Computed properties of Sc4Ni3PtSe14 (R-3m)

This crystal was built from Sc2Ni2O7 (Fd-3m; itself a constructed crystal) by replacing O by Se, then replacing 25% of the Ni by Pt in an ordered pattern.

Method
Structure relaxed by r2SCAN in the program VASP. Relaxed separately: PBEsol (Quantum ESPRESSO) and the machine-learned potential PET-OMat-S.

Computing times, on virtual CPUs of a shared Intel Xeon server
Method | k-points | One run
r2SCAN (VASP) | 5×5×5 | not given
PBEsol (Quantum ESPRESSO) | 5×5×5 | 7.1 min on 16 CPUs
mBEEF (VASP) | 5×5×5 | not given
HSE06 (VASP) | 3×3×3 | not given
PET-OMat-S | n/a | under 1 s on 1 CPU
One run is the wall time to compute the 22-atom cell from scratch, at fixed geometry with those k-points, plus any analysis of its bands, orbitals and charges, which differs between methods.

The properties listed below are for a state with no moment on Ni.

Structure
data_Sc4Ni3PtSe14
_symmetry_space_group_name_H-M 'R-3m'
_symmetry_Int_Tables_number 166
_cell_length_a 8.708
_cell_length_b 8.708
_cell_length_c 21.06
_cell_angle_alpha 90
_cell_angle_beta 90
_cell_angle_gamma 120
loop_
_atom_site_label
_atom_site_fract_x
_atom_site_fract_y
_atom_site_fract_z
Se1 0 0 0.1253
Se2 0.3825 0.1912 0.0268
Se3 0.0395 0.5197 0.1118
Sc1 0 0 0
Sc2 0 0.5 0.5
Pt1 0 0 0.5
Ni1 0 0.5 0

Sc has 8 Se at 2.64 to 2.97 Å; Ni has 6 Se at 2.37 to 2.42 Å; Pt has 6 Se at 2.50 Å.

Stability
At 0 K, PET-OMat-S finds no imaginary vibration at the zone centre. Its r2SCAN energy of mixing from Sc2Ni2Se7 and Sc2Pt2Se7 in the Fd-3m structure is +4 meV/atom.

Properties
Property | Method and value
Formation energy (eV/atom) | r2SCAN gives −0.934, PBEsol gives −0.843, PET-OMat-S gives −0.812
Volume per atom (Å³) | r2SCAN gives 20.96, PBEsol gives 20.29, PET-OMat-S gives 21.27
Bulk modulus (GPa) | PET-OMat-S gives 82

It has no band gap in r2SCAN.